Relaxed structures from a DFT study of interstitial H in amorphous Ga2O3

They can include metastable forms and reference structures, such as a clean host or a free molecule. Learned potentials proposed many of the starting structures, and made any amorphous part.

A periodic cell (Ga72HO108, charge -1), relaxed in HSE06:
181
Lattice="12.9476 0 0 0 12.9476 0 0 0 12.9476" pbc="T T T"
Ga 2.117 1.082 0.086
Ga 12.126 9.905 0.138
O 12.172 5.981 0.225
O 2.706 7.03 0.288
Ga 2.056 8.747 0.28
O 10.472 0.561 0.381
O 6.098 11.607 0.44
Ga 9.202 4.946 0.505
Ga 6.44 5.862 0.495
O 4.278 9.722 0.565
O 0.371 0.887 0.722
Ga 7.008 2.544 0.938
Ga 6.238 9.748 0.894
O 10.477 11.015 0.947
H 10.513 12.007 0.903
O 0.151 3.568 0.964
O 8.192 9.433 1.007
O 10.386 3.678 1.082
O 3.655 3.823 1.099
O 7.505 4.452 1.08
Ga 3.214 11.094 1.196
Ga 3.551 5.672 1.435
O 9.519 6.584 1.438
O 11.256 8.793 1.405
O 5.564 1.412 1.474
Ga 10.027 1.949 1.524
Ga 11.362 6.976 1.55
O 6.659 7.239 1.715
O 2.639 1.497 1.836
O 1.888 9.909 1.757
Ga 5.623 12.592 1.952
Ga 8.367 7.899 2.057
O 8.307 1.925 2.241
Ga 0.159 1.824 2.308
Ga 4.197 2.506 2.271
Ga 0.412 4.733 2.336
O 2.074 5.537 2.581
O 3.908 12.106 2.584
O 6.043 9.655 2.728
O 11.291 1.587 2.823
O 4.765 5.983 2.89
O 12.224 6.109 2.935
Ga 10.973 10.104 2.852
Ga 5.359 7.898 3.073
O 3.536 8.119 3.071
O 5.748 3.332 3.159
O 6.939 12.257 3.182
O 0.825 0.328 3.337
Ga 2.692 0.448 3.522
O 0.372 3.271 3.537
Ga 12.838 11.626 3.478
Ga 7.787 0.875 3.629
Ga 2.344 9.418 3.703
O 9.298 10.879 3.663
Ga 6.026 4.985 3.809
O 8.236 8.458 3.808
Ga 7.455 10.357 3.824
Ga 2.642 6.666 3.922
O 3.818 1.926 4.003
O 11.245 8.501 3.953
O 1.307 7.931 4.152
O 7.666 5.655 4.288
O 1.393 10.843 4.342
Ga 12.655 7.156 4.445
Ga 10.684 2.008 4.518
O 10.064 3.706 4.45
O 9.35 0.741 4.652
O 11.616 12.083 4.828
O 5.72 7.639 4.896
O 6.904 1.7 5.03
Ga 5.265 2.594 5.004
Ga 7.609 7.354 5.181
Ga 0.119 3.572 5.311
Ga 9.052 4.86 5.326
O 0.549 5.468 5.333
O 3.482 9.786 5.335
Ga 9.792 11.759 5.266
O 2.715 0.071 5.431
O 5.504 4.463 5.545
O 3.135 5.959 5.497
O 6.547 10.199 5.462
Ga 10.497 8.361 5.615
O 9.502 6.753 5.752
O 12.011 1.701 5.887
Ga 2.346 11.231 5.944
Ga 5.035 9.047 6.103
O 8.055 12.29 6.132
O 1.706 3.16 6.21
O 12.061 7.509 6.19
O 9.909 9.966 6.193
Ga 8.187 1.149 6.355
Ga 12.173 12.771 6.416
Ga 2.624 1.577 6.525
Ga 4.651 5.751 6.534
O 4.423 2.034 6.624
O 11.865 4.128 6.634
Ga 1.972 5.026 6.645
O 0.692 11.848 6.938
O 9.528 2.22 7.006
O 7.47 7.542 7.022
Ga 6.787 11.293 7
O 8.428 4.769 7.074
Ga 12.196 5.923 7.12
O 10.527 12.359 7.158
O 4.673 7.417 7.332
Ga 11.227 2.69 7.519
O 7.191 1.934 7.743
O 3.531 4.805 7.731
Ga 9.057 6.521 7.788
O 5.563 9.921 7.76
O 3.02 11.075 7.753
Ga 9.925 10.753 7.878
Ga 5.489 1.426 7.976
O 0.865 5.709 8.018
O 5.609 12.526 7.951
O 1.92 1.008 8.196
Ga 8.478 3.298 8.244
O 10.826 6.032 8.29
Ga 7.611 8.902 8.274
O 8.082 10.681 8.28
O 9.404 8.346 8.518
Ga 1.708 12.116 8.501
Ga 4.557 11.23 8.83
O 12.135 1.759 8.877
O 10.207 3.513 9.104
Ga 5.102 7.212 9.096
O 11.077 10.263 9.188
Ga 3.736 3.931 9.303
O 4.539 2.234 9.383
O 5.53 5.436 9.358
O 1.787 3.476 9.472
Ga 0.937 1.852 9.574
O 8.662 5.965 9.569
O 6.64 8.087 9.595
Ga 0.871 5.05 9.747
O 0.745 11.367 9.847
O 7.456 3.454 9.852
O 3.304 12.35 10.02
Ga 10.678 2.03 10.146
Ga 10.512 5.465 10.092
Ga 10.359 8.72 10.102
Ga 7.137 5.205 10.211
O 8.98 1.269 10.331
Ga 11.934 11.246 10.537
O 11.308 7.258 10.634
O 4.094 7.746 10.571
O 5.334 10.738 10.558
Ga 4.176 0.888 10.675
O 12.289 4.832 10.7
O 1.448 6.428 10.849
O 6.032 0.545 10.879
O 11.127 12.867 10.914
Ga 7.245 2.067 11.037
O 3.522 4.632 11.004
O 1.004 0.922 11.167
Ga 7.358 7.933 11.262
O 8.871 8.851 11.282
Ga 1.798 11.444 11.398
Ga 3.23 6.418 11.537
Ga 4.442 9.385 11.572
O 10.972 9.943 11.621
Ga 6.494 11.839 11.568
O 11.592 2.421 11.686
Ga 12.778 6.927 11.689
O 2.57 9.738 11.654
O 9.997 4.832 11.816
O 7.304 6.178 11.835
O 8.35 11.645 11.799
Ga 9.316 0.304 11.888
O 3.452 1.92 11.992
Ga 12.258 0.732 12.211
O 6.069 3.147 12.215
Ga 4.311 3.602 12.337
O 6.128 8.805 12.253
O 0.071 11.351 12.293
O 8.041 1.584 12.643
Ga 11.739 4.088 12.59
O 0.327 8.482 12.634
Ga 9.269 10.166 12.595
O 2.749 12.266 12.8
O 4.752 5.719 12.891
